Relaxed surfaces of Ti7Sn4 (P63/mmc)

Miller indices refer to the conventional cell with roughly a = 9.2 Å, c = 5.7 Å. A slab's termination, or an adsorbate's site, needn't be the most stable one. Unless it was free, the lattice is the bulk crystal's, which may come from another functional.

A (10-11) slab (24 Sn and 42 Ti atoms, net moment 11.9 μB), relaxed in r2SCAN with the first 22 atoms held:
66
Lattice="9.2035 0 0 4.6018 9.8204 0 0 0 27.1796" pbc="T T F"
Ti 4.602 1.447 11.995
Sn 6.63 6.312 12.002
Sn 11.777 6.312 12.002
Ti 2.301 3.447 12.298
Ti 6.903 3.447 12.298
Ti 4.602 8.357 12.298
Ti 9.204 8.357 12.298
Sn 2.028 0.582 12.594
Sn 7.175 0.582 12.594
Ti 9.204 5.447 12.602
Sn 4.602 3.465 14.056
Sn 9.204 3.2 14.234
Ti 7.011 8.167 14.194
Ti 11.396 8.167 14.194
Ti 4.602 0.208 14.621
Ti 9.204 0.208 14.621
Ti 6.903 5.118 14.621
Ti 11.504 5.118 14.621
Ti 2.41 2.07 15.047
Ti 6.794 2.07 15.047
Sn 4.602 7.037 15.007
Sn 9.204 6.772 15.185
Sn 2.451 2.988 7.218
Sn 6.752 2.988 7.218
Ti 9.204 8.118 7.601
Ti 9.204 4.944 7.728
Ti 2.228 0.062 7.817
Ti 6.976 0.062 7.817
Ti 4.602 4.822 7.801
Sn 6.72 6.96 7.786
Sn 11.687 6.96 7.786
Ti 9.204 2.202 8.1
Sn 4.602 0.273 9.447
Ti 7.017 4.779 9.508
Ti 11.39 4.779 9.508
Sn 4.602 9.69 9.64
Ti 4.602 6.733 9.864
Ti 2.288 1.794 9.971
Ti 6.915 1.794 9.971
Ti 9.204 6.666 9.992
Ti 7.033 8.538 10.345
Ti 11.374 8.538 10.345
Sn 4.602 3.725 10.442
Sn 9.204 3.438 10.609
Sn 6.658 9.63 16.635
Sn 11.749 9.63 16.635
Ti 4.602 4.838 16.698
Ti 9.204 1.845 16.9
Ti 4.602 1.902 16.915
Ti 6.898 6.75 17.022
Ti 11.509 6.75 17.022
Sn 2.015 3.878 17.177
Sn 7.188 3.878 17.177
Ti 9.204 8.744 17.371
Ti 2.263 1.659 18.81
Ti 6.941 1.659 18.81
Sn 4.602 6.903 18.917
Ti 4.602 3.53 19.109
Sn 9.204 6.489 19.083
Ti 9.204 3.477 19.224
Ti 7.068 8.534 19.268
Ti 11.339 8.534 19.268
Ti 6.747 5.253 19.53
Ti 11.66 5.253 19.53
Sn 9.204 0.428 19.703
Sn 4.602 0.654 19.847

A (21-30) slab (32 Sn and 56 Ti atoms, net moment 10.7 μB), relaxed in r2SCAN:
88
Lattice="5.7225 0 0 0.0141 24.3503 0 0 0 26.7505" pbc="T T F"
Sn 1.418 17.301 7.549
Ti 0.035 7.707 7.688
Sn 1.451 5.259 7.926
Ti 4.276 17.071 7.888
Sn 4.266 2.672 8.234
Ti 1.498 14.662 8.233
Sn 4.359 14.404 8.393
Ti 1.398 2.597 8.512
Sn 1.678 9.649 8.855
Sn 1.436 21.914 8.933
Ti 0.109 12.07 9.025
Ti 2.823 12.163 9.012
Ti 2.815 0.115 9.108
Ti 5.612 0.08 9.076
Ti 4.552 9.5 9.445
Ti 4.311 21.8 9.429
Ti 1.378 19.234 9.488
Sn 4.05 6.788 9.702
Sn 4.243 19.054 9.785
Ti 1.185 7.1 10.003
Ti 2.802 16.414 10.139
Ti 0.042 16.448 10.155
Ti 2.787 4.324 10.402
Ti 5.605 4.379 10.382
Ti 4.192 1.689 10.862
Sn 1.421 13.852 10.888
Sn 1.317 1.995 11.199
Ti 1.31 23.545 11.254
Ti 1.394 11.081 11.442
Sn 4.268 11.504 11.357
Ti 2.753 20.841 11.684
Ti 5.699 20.844 11.721
Sn 4.196 23.355 11.706
Ti 2.847 8.675 11.928
Ti 5.651 8.681 12.052
Sn 1.407 18.265 12.134
Ti 4.225 6.187 12.415
Sn 1.36 5.747 12.522
Sn 4.271 15.404 12.506
Ti 4.281 18.193 12.461
Ti 1.408 15.66 12.916
Sn 4.221 3.504 12.955
Ti 2.768 0.865 13.382
Ti 5.631 0.854 13.399
Ti 2.841 13.024 13.387
Ti 5.704 13.028 13.374
Sn 1.355 22.561 13.832
Ti 4.243 10.403 13.853
Sn 1.395 10.636 14.235
Sn 4.198 20.341 14.25
Ti 1.363 7.853 14.353
Ti 1.341 19.871 14.394
Sn 4.223 7.801 14.659
Ti 2.79 17.353 14.751
Ti 5.721 17.396 14.866
Sn 1.366 2.713 15.075
Ti 2.837 5.219 15.099
Ti 5.616 5.221 15.078
Ti 4.249 14.977 15.285
Sn 1.402 14.56 15.409
Ti 4.252 2.524 15.532
Sn 4.182 24.078 15.583
Ti 1.3 0.037 15.92
Sn 4.276 12.213 15.877
Ti 2.722 21.697 16.405
Ti 5.619 21.744 16.387
Ti 2.892 9.633 16.633
Ti 5.651 9.642 16.628
Ti 4.01 19.008 16.745
Sn 1.372 7.006 17.031
Sn 1.151 19.295 17.117
Ti 4.233 6.843 17.307
Ti 1.65 16.575 17.322
Ti 1.289 4.261 17.358
Ti 2.757 1.612 17.672
Ti 5.674 1.629 17.73
Ti 5.666 13.918 17.747
Ti 2.965 13.986 17.745
Sn 4.496 16.43 17.844
Sn 4.165 4.157 17.854
Ti 4.2 23.479 18.272
Sn 1.471 11.674 18.382
Ti 4.333 11.426 18.537
Sn 1.345 23.403 18.548
Ti 1.41 9.012 18.899
Sn 4.305 20.805 18.864
Ti 2.895 18.354 19.085
Sn 4.275 8.787 19.237

A (11-20) slab (24 Sn and 42 Ti atoms, net moment 5.7 μB), relaxed in r2SCAN with the first 22 atoms held:
66
Lattice="5.7225 0 0 0.0141 15.941 0 0 0 26.4819" pbc="T T F"
Sn 4.282 6.485 11.952
Sn 1.43 9.457 11.952
Ti 4.275 1.267 12.113
Ti 1.408 14.671 12.124
Ti 2.847 3.985 12.226
Ti 5.708 3.985 12.226
Ti 2.854 11.956 12.226
Ti 5.716 11.956 12.226
Ti 1.42 6.703 12.338
Ti 4.301 9.24 12.328
Sn 1.412 1.485 12.499
Sn 4.278 14.454 12.499
Ti 2.84 0 14.527
Ti 5.701 0 14.527
Sn 4.275 2.658 14.524
Sn 1.412 4.998 14.528
Ti 4.275 5.441 14.523
Ti 2.847 7.97 14.527
Ti 5.708 7.97 14.527
Ti 1.42 10.499 14.53
Sn 4.282 10.942 14.525
Sn 1.42 13.283 14.529
Sn 1.43 1.516 7.242
Sn 4.296 14.448 7.265
Sn 1.418 9.55 7.532
Ti 4.292 1.284 7.645
Sn 4.286 6.389 7.611
Ti 1.425 6.765 7.588
Ti 4.277 9.149 7.596
Ti 1.437 14.694 7.65
Ti 0.077 3.993 7.771
Ti 2.76 4.002 7.783
Ti 2.95 11.946 7.787
Ti 5.627 11.95 7.795
Ti 2.814 0.002 9.807
Ti 5.678 0.007 9.807
Ti 2.846 7.972 9.785
Ti 5.718 7.982 9.8
Ti 1.422 2.531 9.949
Sn 4.28 2.904 9.922
Sn 1.427 13.052 9.923
Ti 4.293 13.406 9.949
Sn 1.412 5.338 9.97
Sn 4.281 10.6 9.964
Sn 1.416 1.498 16.514
Sn 4.276 14.446 16.513
Ti 4.227 9.257 16.743
Ti 1.334 6.69 16.765
Ti 4.303 1.268 16.906
Ti 2.858 3.943 16.898
Ti 5.693 3.975 16.922
Ti 2.844 11.952 16.931
Ti 5.711 11.992 16.903
Ti 1.407 14.675 16.91
Sn 4.207 6.474 17.07
Sn 1.361 9.466 17.071
Ti 2.844 0.012 18.9
Ti 0.012 0.043 18.96
Ti 1.397 2.638 19.024
Ti 0.015 7.878 18.998
Ti 2.911 8.088 19.015
Ti 4.272 13.326 19.04
Sn 4.356 10.565 19.246
Sn 4.258 2.685 19.339
Sn 1.502 5.393 19.252
Sn 1.409 13.267 19.328

A (21-30) slab (32 Sn and 56 Ti atoms, net moment 14.5 μB), relaxed in r2SCAN with the first 33 atoms held:
88
Lattice="5.7225 0 0 0.0141 24.3503 0 0 0 26.5989" pbc="T T F"
Sn 1.43 2.712 11.18
Sn 1.426 14.475 11.539
Ti 4.289 14.909 11.45
Ti 4.301 2.57 11.589
Sn 4.297 24.145 11.741
Sn 4.289 12.176 11.978
Ti 1.42 0.081 12.079
Ti 2.854 9.566 12.482
Ti 5.716 9.566 12.482
Ti 2.861 21.741 12.482
Ti 5.723 21.741 12.482
Ti 4.289 19.051 12.886
Sn 1.42 6.956 12.987
Sn 1.426 19.338 13.224
Sn 4.282 4.658 13.426
Ti 1.408 16.562 13.375
Ti 1.42 4.223 13.514
Sn 4.278 16.42 13.785
Ti 2.847 1.739 13.989
Ti 5.708 1.739 13.989
Ti 2.854 13.914 13.989
Ti 5.716 13.914 13.989
Sn 1.43 11.409 14.192
Ti 4.289 23.605 14.463
Ti 4.301 11.267 14.602
Sn 1.426 23.171 14.552
Sn 4.282 8.491 14.754
Sn 4.289 20.872 14.99
Ti 1.42 8.777 15.092
Ti 2.847 6.087 15.495
Ti 5.708 6.087 15.495
Ti 2.854 18.263 15.495
Ti 5.716 18.263 15.495
Sn 4.312 11.358 7.263
Ti 1.436 23.465 7.466
Ti 1.45 11.417 7.613
Sn 4.3 23.374 7.582
Sn 1.447 18.38 8.054
Ti 0.103 20.972 8.1
Ti 2.772 20.98 8.105
Ti 0.013 8.804 8.186
Ti 2.808 8.871 8.166
Sn 1.447 6.063 8.28
Ti 4.308 18.268 8.469
Ti 4.306 6.139 8.552
Sn 4.323 15.493 8.673
Sn 4.277 3.384 8.919
Ti 1.453 15.686 8.985
Ti 2.806 0.747 9.402
Ti 0.043 0.755 9.422
Ti 2.902 13.042 9.42
Ti 5.679 13.042 9.427
Ti 4.281 10.348 9.918
Sn 1.43 22.597 10.066
Sn 1.417 10.687 10.256
Ti 1.397 7.893 10.394
Sn 4.294 20.249 10.423
Ti 1.438 19.858 10.514
Sn 4.271 7.717 10.828
Ti 0.004 5.226 10.911
Ti 2.841 5.229 10.91
Ti 2.843 17.353 10.851
Ti 5.685 17.381 10.862
Ti 4.245 3.375 15.913
Sn 1.423 15.636 15.969
Sn 1.371 3.697 16.243
Ti 1.214 0.918 16.349
Sn 4.289 13.328 16.403
Ti 1.422 12.909 16.5
Sn 4.104 0.728 16.799
Ti 2.915 10.477 16.989
Ti 5.718 10.452 16.983
Ti 2.893 22.488 16.976
Ti 5.733 22.683 17.033
Ti 4.287 7.852 17.429
Sn 1.358 20.179 17.414
Ti 4.226 19.776 17.538
Sn 1.423 7.778 17.689
Sn 4.276 17.034 17.985
Ti 1.419 17.485 17.993
Sn 4.434 5.172 18.07
Ti 0.084 2.324 18.418
Ti 2.95 2.758 18.417
Ti 0.082 14.621 18.416
Ti 2.757 14.616 18.413
Sn 1.847 0.03 18.924
Ti 4.267 12.221 18.912
Sn 1.407 12.097 19.242

A (31-40) slab (40 Sn and 70 Ti atoms, net moment 14.3 μB), relaxed in r2SCAN with the first 49 atoms held:
110
Lattice="5.7225 0 0 0.0141 33.1838 0 0 0 27.561" pbc="T T F"
Ti 2.854 10.21 11.517
Ti 5.716 10.21 11.517
Ti 2.861 26.802 11.517
Ti 5.723 26.802 11.517
Sn 4.282 0.412 11.666
Ti 1.408 17.258 11.771
Ti 1.42 0.728 11.977
Sn 4.278 17.154 12.192
Ti 4.289 24.371 12.215
Sn 1.42 7.657 12.257
Sn 1.426 23.947 12.343
Ti 2.854 14.677 12.623
Ti 5.716 14.677 12.623
Ti 2.861 31.269 12.623
Ti 5.723 31.269 12.623
Sn 4.282 5.408 12.902
Ti 1.42 4.983 13.03
Sn 4.289 21.698 12.988
Sn 1.43 12.201 13.053
Ti 4.289 28.627 13.268
Ti 4.301 12.096 13.474
Sn 1.426 28.943 13.579
Ti 2.847 2.553 13.728
Ti 5.708 2.553 13.728
Ti 2.854 19.144 13.728
Ti 5.716 19.144 13.728
Sn 4.282 9.346 13.877
Ti 1.408 26.192 13.982
Ti 1.42 9.662 14.187
Ti 4.275 0.122 14.426
Sn 4.278 26.088 14.403
Sn 1.42 16.591 14.467
Sn 1.426 32.881 14.554
Ti 2.847 7.02 14.833
Ti 5.708 7.02 14.833
Ti 2.854 23.611 14.833
Ti 5.716 23.611 14.833
Sn 4.282 14.342 15.113
Ti 1.42 13.917 15.24
Sn 4.289 30.632 15.199
Sn 1.43 21.135 15.263
Ti 4.275 4.377 15.479
Ti 4.301 21.031 15.684
Sn 1.412 4.693 15.79
Ti 2.847 11.487 15.939
Ti 5.708 11.487 15.939
Ti 2.854 28.078 15.939
Ti 5.716 28.078 15.939
Sn 4.282 18.28 16.087
Ti 1.47 32.527 7.46
Sn 4.356 32.448 7.581
Ti 0.111 30.072 8.327
Ti 2.785 30.149 8.344
Sn 4.32 20.468 8.359
Sn 1.502 27.531 8.526
Sn 3.806 3.786 8.649
Ti 1.458 20.546 8.712
Ti 4.362 27.457 8.998
Ti 2.827 1.068 9.227
Ti 0.035 1.221 9.289
Sn 4.341 24.718 9.413
Ti 0.013 17.99 9.505
Ti 2.817 18.059 9.477
Ti 1.442 8.359 9.647
Ti 1.468 24.97 9.736
Sn 4.32 8.286 9.877
Sn 1.453 15.24 9.862
Ti 4.309 15.384 10.11
Sn 1.402 31.907 10.137
Ti 0.029 5.774 10.411
Ti 2.819 5.919 10.397
Ti 2.904 22.335 10.363
Ti 5.688 22.333 10.369
Sn 1.574 3.282 10.742
Sn 4.283 12.716 10.742
Sn 4.297 29.623 10.716
Ti 1.437 29.226 10.839
Ti 4.278 19.701 11.092
Ti 4.485 3.163 11.273
Sn 1.417 20.047 11.404
Ti 1.212 1.943 16.155
Ti 1.409 18.603 16.39
Sn 4.105 1.811 16.607
Ti 4.258 8.968 16.605
Sn 1.421 25.496 16.654
Sn 1.395 8.893 16.872
Ti 2.892 32.426 17.034
Ti 0.008 15.925 17.117
Ti 2.804 15.921 17.115
Ti 5.731 32.622 17.067
Sn 4.285 23.246 17.286
Ti 1.417 22.823 17.435
Sn 4.423 6.352 17.483
Ti 4.258 13.46 17.717
Sn 1.358 30.161 17.677
Ti 4.226 29.764 17.835
Sn 1.395 13.346 17.993
Ti 0.082 3.551 18.071
Ti 2.962 3.969 18.057
Ti 2.897 20.381 18.131
Ti 5.696 20.394 18.123
Sn 4.271 27.068 18.527
Ti 1.415 27.528 18.494
Sn 1.848 1.308 18.799
Ti 4.27 17.778 18.783
Sn 1.406 17.785 19.083
Ti 0.075 24.7 19.185
Ti 2.751 24.694 19.186
Ti 4.252 22.367 19.869
Sn 1.394 22.249 20.225

A (11-22) slab (40 Sn and 70 Ti atoms, net moment 17.8 μB), relaxed in r2SCAN with the first 34 atoms held:
110
Lattice="10.8451 0 0 0.0077 15.941 0 0 0 27.1211" pbc="T T F"
Sn 2.071 9.462 12.206
Sn 7.492 14.461 12.201
Ti 4.541 0.005 12.344
Ti 9.963 0.005 12.344
Ti 4.544 7.976 12.344
Ti 9.967 7.976 12.344
Ti 7.351 9.243 12.284
Ti 1.913 14.677 12.274
Ti 7.175 1.275 12.413
Ti 1.737 6.708 12.404
Sn 1.596 1.49 12.486
Sn 7.018 6.49 12.481
Sn 5.301 2.978 13.559
Ti 2.588 3.992 13.558
Ti 8.01 3.992 13.558
Sn 10.72 5.005 13.557
Ti 10.722 10.506 13.56
Sn 5.305 10.635 13.558
Ti 2.592 11.962 13.558
Ti 8.014 11.962 13.558
Sn 10.723 13.289 13.558
Ti 5.306 13.418 13.555
Sn 9.003 1.493 14.635
Sn 3.579 6.493 14.629
Ti 3.438 1.275 14.712
Ti 8.845 6.708 14.703
Ti 0.631 0.007 14.772
Ti 6.054 0.007 14.772
Ti 0.635 7.978 14.772
Ti 6.058 7.978 14.772
Ti 3.27 9.247 14.841
Ti 8.677 14.681 14.832
Sn 8.536 9.463 14.915
Sn 3.113 14.462 14.909
Sn 9.579 9.27 7.237
Sn 4.04 6.633 7.459
Ti 6.9 7.908 7.638
Ti 1.451 8.187 7.632
Ti 4.538 9.315 7.599
Ti 9.727 6.596 7.826
Sn 7.639 5.02 8.541
Sn 2.314 10.77 8.525
Sn 2.276 2.838 8.644
Ti 10.378 11.773 8.629
Ti 7.648 10.549 8.72
Sn 7.75 13.308 8.659
Ti 4.858 4.189 8.799
Ti 5.053 12.03 8.765
Ti 10.383 3.99 8.865
Ti 2.471 13.516 8.857
Sn 5.829 1.417 9.696
Sn 0.701 6.475 9.821
Ti 5.781 6.728 9.833
Ti 8.401 0.043 9.932
Ti 0.454 1.252 9.937
Ti 3.077 8.071 9.879
Ti 0.284 9.287 9.859
Sn 0.064 14.456 9.885
Ti 3.025 0.051 9.992
Ti 8.423 7.934 9.957
Ti 5.704 14.618 9.961
Sn 5.534 9.508 10.155
Ti 6.486 3.955 11.024
Sn 9.18 2.638 11.084
Ti 1.061 3.968 11.13
Ti 9.217 5.44 11.065
Sn 9.238 10.918 11.126
Ti 1.109 11.999 11.083
Ti 3.77 2.577 11.163
Sn 3.781 5.352 11.191
Ti 6.514 11.961 11.195
Sn 3.836 12.975 11.194
Ti 6.816 2.589 15.947
Sn 6.814 5.36 15.934
Sn 6.759 12.979 15.921
Sn 1.403 2.655 15.982
Ti 9.522 3.972 15.995
Ti 1.39 5.443 16.037
Sn 1.369 10.926 15.986
Ti 4.081 11.966 15.952
Ti 9.493 12.014 16.038
Ti 4.091 3.958 16.078
Sn 5.065 9.495 16.985
Ti 7.579 0.099 17.109
Ti 4.881 14.636 17.139
Ti 2.205 0.075 17.177
Ti 10.138 1.281 17.186
Ti 2.179 7.971 17.172
Sn 10.556 14.478 17.22
Sn 9.907 6.484 17.267
Ti 4.793 6.711 17.274
Ti 7.53 8.072 17.265
Ti 10.344 9.282 17.256
Sn 4.782 1.429 17.428
Ti 0.216 3.986 18.238
Ti 8.162 13.55 18.222
Ti 5.757 4.239 18.341
Ti 5.524 12.033 18.333
Ti 2.957 10.623 18.377
Sn 2.816 13.361 18.441
Sn 8.309 2.846 18.487
Ti 0.244 11.791 18.484
Sn 2.935 5.041 18.578
Sn 8.308 10.797 18.563
Ti 0.836 6.658 19.292
Ti 3.702 7.907 19.447
Ti 9.181 8.201 19.486
Ti 6.139 9.334 19.517
Sn 6.524 6.652 19.7
Sn 1.061 9.319 19.875

A (31-40) slab (40 Sn and 70 Ti atoms, net moment 11.3 μB), relaxed in r2SCAN with the first 48 atoms held:
110
Lattice="5.7225 0 0 0.0141 33.1838 0 0 0 27.3184" pbc="T T F"
Ti 2.847 7.02 11.492
Ti 5.708 7.02 11.492
Ti 2.854 23.611 11.492
Ti 5.716 23.611 11.492
Sn 4.282 14.342 11.771
Ti 1.42 13.917 11.899
Sn 1.43 21.135 11.922
Sn 4.289 30.632 11.857
Ti 4.275 4.377 12.137
Ti 4.301 21.031 12.343
Sn 1.412 4.693 12.448
Ti 2.847 11.487 12.597
Ti 5.708 11.487 12.597
Ti 2.854 28.078 12.597
Ti 5.716 28.078 12.597
Sn 4.282 18.28 12.746
Ti 1.394 1.943 12.851
Ti 1.42 18.596 13.057
Sn 4.264 1.838 13.272
Ti 4.275 9.056 13.295
Sn 1.42 25.525 13.336
Sn 1.412 8.631 13.423
Ti 2.847 15.954 13.702
Ti 5.708 15.954 13.702
Ti 2.854 32.545 13.702
Ti 5.716 32.545 13.702
Sn 4.282 23.276 13.982
Sn 4.275 6.382 14.068
Ti 1.42 22.852 14.11
Sn 1.43 30.069 14.132
Ti 4.275 13.311 14.348
Ti 4.301 29.965 14.554
Sn 1.412 13.627 14.659
Ti 2.84 3.829 14.808
Ti 5.701 3.829 14.808
Ti 2.847 20.421 14.808
Ti 5.708 20.421 14.808
Sn 4.282 27.214 14.956
Ti 1.394 10.877 15.062
Ti 1.42 27.53 15.267
Sn 1.406 1.276 15.547
Sn 4.264 10.773 15.483
Ti 4.275 17.99 15.506
Sn 1.412 17.565 15.633
Ti 2.84 8.296 15.913
Ti 5.701 8.296 15.913
Ti 2.847 24.888 15.913
Ti 5.708 24.888 15.913
Sn 4.307 29.423 7.253
Ti 1.442 29.474 7.578
Sn 4.291 0.727 8.333
Ti 2.846 26.945 8.408
Ti 5.698 26.912 8.373
Ti 1.426 0.563 8.599
Sn 1.444 24.205 8.78
Ti 4.3 24.313 9.038
Ti 2.921 31.335 9.204
Ti 5.685 31.33 9.205
Ti 0.006 14.613 9.436
Ti 2.839 14.605 9.431
Sn 4.281 5.192 9.46
Sn 4.279 21.615 9.596
Sn 1.409 12.134 9.665
Ti 1.415 5.201 9.764
Ti 4.317 28.63 9.985
Ti 4.278 12.092 10.106
Sn 1.434 29.038 10.29
Ti 2.797 2.562 10.4
Ti 5.717 2.556 10.422
Sn 4.305 9.353 10.484
Ti 2.878 19.149 10.464
Ti 5.706 19.149 10.487
Ti 1.388 26.26 10.683
Ti 1.435 9.581 10.825
Sn 1.429 16.625 10.986
Ti 4.294 0.137 11.085
Sn 4.27 26.091 11.128
Sn 1.434 32.872 11.206
Sn 4.378 15.327 16.231
Sn 4.309 32.142 16.196
Ti 1.457 31.759 16.368
Sn 1.404 5.937 16.511
Ti 4.247 22.168 16.568
Ti 4.262 5.598 16.696
Sn 1.374 22.56 16.873
Ti 5.713 12.769 17.048
Ti 2.952 29.374 17.001
Ti 2.927 12.963 17.058
Ti 5.698 29.379 17.059
Ti 1.202 19.802 17.232
Ti 1.39 3.347 17.336
Sn 4.251 2.975 17.485
Sn 1.903 10.303 17.709
Sn 4.097 19.608 17.735
Ti 4.325 26.777 17.752
Sn 1.47 26.504 17.905
Ti 0.022 0.631 17.983
Ti 2.764 0.592 17.974
Ti 2.896 16.986 18.085
Ti 5.695 17.215 18.156
Sn 4.397 24.153 18.533
Sn 1.351 14.698 18.721
Ti 4.187 31.328 18.826
Ti 4.258 14.661 18.897
Ti 2.941 21.778 19.127
Ti 0.101 21.372 19.169
Ti 1.486 28.888 19.307
Sn 1.343 31.669 19.291
Sn 4.316 28.729 19.687
Sn 1.851 19.095 19.865

A (10-12) slab (32 Sn and 56 Ti atoms, net moment 10.4 μB), relaxed in r2SCAN with the first 34 atoms held:
88
Lattice="9.2035 0 0 0 16.9469 0 0 0 25.466" pbc="T T F"
Sn 2.028 12.301 10.887
Sn 7.175 12.301 10.887
Ti 2.192 3.615 10.962
Ti 7.011 3.615 10.962
Ti 2.301 6.664 11.387
Ti 6.903 6.664 11.387
Ti 2.301 15.138 11.387
Ti 6.903 15.138 11.387
Ti 2.41 9.713 11.813
Ti 6.794 9.713 11.813
Sn 2.573 1.027 11.888
Sn 6.63 1.027 11.888
Ti 0 0.031 12.227
Sn 0 8.403 12.285
Sn 4.602 8.1 12.383
Ti 0 2.913 12.733
Ti 4.602 2.913 12.733
Ti 0 11.386 12.733
Ti 4.602 11.386 12.733
Sn 4.602 14.673 13.083
Ti 0 5.795 13.239
Sn 0 14.37 13.181
Sn 2.573 4.799 13.578
Sn 6.63 4.799 13.578
Ti 2.41 13.059 13.653
Ti 6.794 13.059 13.653
Ti 2.301 7.635 14.079
Ti 6.903 7.635 14.079
Ti 2.301 16.108 14.079
Ti 6.903 16.108 14.079
Ti 2.192 2.211 14.504
Ti 7.011 2.211 14.504
Sn 2.028 10.471 14.579
Sn 7.175 10.471 14.579
Ti 0 9.79 7.512
Sn 4.602 12.486 7.649
Ti 0 1.031 7.678
Sn 0 12.632 7.875
Ti 0 4.055 8.035
Sn 2.411 2.736 8.052
Sn 6.793 2.736 8.052
Ti 2.315 11.172 8.356
Ti 6.888 11.172 8.356
Ti 2.463 14.094 8.716
Ti 6.74 14.094 8.716
Ti 2.403 5.517 8.862
Ti 6.801 5.517 8.862
Sn 2.075 8.486 9.075
Sn 7.129 8.486 9.075
Ti 2.215 0.281 9.25
Ti 6.988 0.281 9.25
Sn 0 15.574 9.513
Sn 4.602 15.903 9.451
Ti 4.602 7.544 9.647
Ti 4.602 1.975 9.898
Ti 0 1.968 10.038
Ti 4.602 10.352 10.023
Ti 0 10.353 10.056
Sn 0 5.288 10.456
Ti 4.602 13.304 10.544
Sn 4.602 4.909 10.565
Sn 4.602 0.931 14.942
Sn 0 0.52 15.019
Ti 4.602 9.513 14.969
Ti 0 3.912 15.42
Ti 4.602 12.399 15.449
Ti 0 12.462 15.41
Ti 4.602 3.855 15.479
Sn 4.602 6.867 15.799
Ti 4.602 15.279 15.78
Sn 0 7.234 15.923
Ti 2.199 5.569 16.256
Ti 7.004 5.569 16.256
Sn 2.121 14.243 16.427
Sn 7.083 14.243 16.427
Ti 2.382 0.256 16.63
Ti 6.822 0.256 16.63
Ti 2.488 8.598 16.767
Ti 6.715 8.598 16.767
Ti 2.281 11.572 17.096
Ti 6.922 11.572 17.096
Ti 0 1.9 17.357
Sn 2.495 3.054 17.394
Sn 6.709 3.054 17.394
Sn 0 10.059 17.418
Ti 4.602 13.299 17.798
Ti 4.602 4.973 17.852
Sn 4.602 10.319 17.857

A (10-10) slab (16 Sn and 28 Ti atoms, net moment 1.2 μB), relaxed in r2SCAN with the first 16 atoms held:
44
Lattice="5.7225 0 0 0 9.2035 0 0 0 29.5895" pbc="T T F"
Ti 2.847 0 12.782
Ti 5.708 0 12.782
Ti 2.847 4.602 12.782
Ti 5.708 4.602 12.782
Ti 4.275 2.41 14.043
Ti 4.275 6.794 14.043
Sn 1.412 2.028 14.269
Sn 1.412 7.175 14.269
Ti 1.394 4.602 15.321
Sn 4.275 0 15.436
Sn 4.264 4.602 15.754
Ti 2.84 2.301 16.767
Ti 5.701 2.301 16.767
Ti 2.84 6.903 16.767
Ti 5.701 6.903 16.767
Sn 1.416 0 17.779
Ti 1.477 0 7.435
Sn 3.818 4.602 7.542
Sn 4.381 0 7.613
Ti 2.822 2.083 8.771
Ti 0.017 2.3 8.782
Ti 0.017 6.903 8.782
Ti 2.822 7.121 8.771
Sn 1.614 4.602 9.66
Sn 1.354 0 10.186
Ti 4.53 4.602 10.243
Sn 4.274 2.041 11.283
Sn 4.274 7.162 11.283
Ti 1.402 2.456 11.497
Ti 1.402 6.748 11.497
Sn 1.402 4.602 18.116
Ti 4.295 0 18.222
Sn 4.262 2.595 19.27
Sn 4.262 6.609 19.27
Ti 1.388 2.18 19.498
Ti 1.388 7.023 19.498
Ti 2.881 0 20.747
Ti 5.685 0 20.726
Ti -0.001 4.602 20.845
Ti 2.79 4.602 20.848
Ti 4.26 2.368 22.005
Ti 4.26 6.835 22.005
Sn 1.396 2.306 22.303
Sn 1.396 6.898 22.303

A (10-12) slab (32 Sn and 56 Ti atoms, net moment 13.4 μB), relaxed in r2SCAN with the first 36 atoms held:
88
Lattice="9.2035 0 0 0 16.9469 0 0 0 25.1162" pbc="T T F"
Sn 4.602 4.925 10.489
Ti 4.602 13.297 10.547
Sn 2.028 12.301 10.887
Sn 7.175 12.301 10.887
Ti 2.192 3.615 10.962
Ti 7.011 3.615 10.962
Ti 2.301 6.664 11.387
Ti 6.903 6.664 11.387
Ti 2.301 15.138 11.387
Ti 6.903 15.138 11.387
Ti 2.41 9.713 11.813
Ti 6.794 9.713 11.813
Sn 2.573 1.027 11.888
Sn 6.63 1.027 11.888
Ti 0 0.031 12.227
Sn 0 8.403 12.285
Sn 4.602 8.1 12.383
Ti 0 2.913 12.733
Ti 4.602 2.913 12.733
Ti 0 11.386 12.733
Ti 4.602 11.386 12.733
Sn 4.602 14.673 13.083
Ti 0 5.795 13.239
Sn 0 14.37 13.181
Sn 2.573 4.799 13.578
Sn 6.63 4.799 13.578
Ti 2.41 13.059 13.653
Ti 6.794 13.059 13.653
Ti 2.301 7.635 14.079
Ti 6.903 7.635 14.079
Ti 2.301 16.108 14.079
Ti 6.903 16.108 14.079
Ti 2.192 2.211 14.504
Ti 7.011 2.211 14.504
Sn 2.028 10.471 14.579
Sn 7.175 10.471 14.579
Ti 0 9.831 7.455
Ti 4.602 0.827 7.632
Ti 0 0.993 7.644
Ti 4.602 9.512 7.633
Sn 4.602 12.485 7.604
Sn 0 12.689 7.881
Sn 2.438 2.78 8.006
Sn 6.766 2.78 8.006
Ti 0 4.048 8.042
Ti 2.288 11.228 8.364
Ti 6.915 11.228 8.364
Ti 2.478 14.163 8.683
Ti 6.726 14.163 8.683
Ti 2.397 5.561 8.828
Ti 6.807 5.561 8.828
Sn 2.105 8.52 9.04
Sn 7.099 8.52 9.04
Ti 2.251 0.289 9.207
Ti 6.953 0.289 9.207
Sn 0 15.62 9.515
Ti 4.602 7.518 9.663
Sn 4.602 15.89 9.677
Ti 0 1.962 10.02
Ti 4.602 2.031 9.96
Ti 0 10.351 10.046
Ti 4.602 10.372 10.01
Sn 0 5.298 10.444
Sn 4.602 0.924 14.916
Sn 0 0.523 15.006
Ti 4.602 9.5 14.97
Ti 0 3.91 15.446
Ti 0 12.444 15.424
Ti 4.602 12.402 15.415
Ti 4.602 3.888 15.513
Ti 4.602 15.23 15.816
Sn 0 7.287 15.918
Sn 4.602 6.83 15.969
Ti 2.159 5.585 16.224
Ti 7.044 5.585 16.224
Sn 2.089 14.26 16.376
Sn 7.114 14.26 16.376
Ti 2.359 0.282 16.614
Ti 6.844 0.282 16.614
Ti 2.463 8.654 16.749
Ti 6.74 8.654 16.749
Ti 2.318 11.609 17.082
Ti 6.885 11.609 17.082
Sn 2.46 3.087 17.329
Sn 6.743 3.087 17.329
Ti 0 1.888 17.365
Sn 0 10.16 17.444
Sn 4.602 10.312 17.816
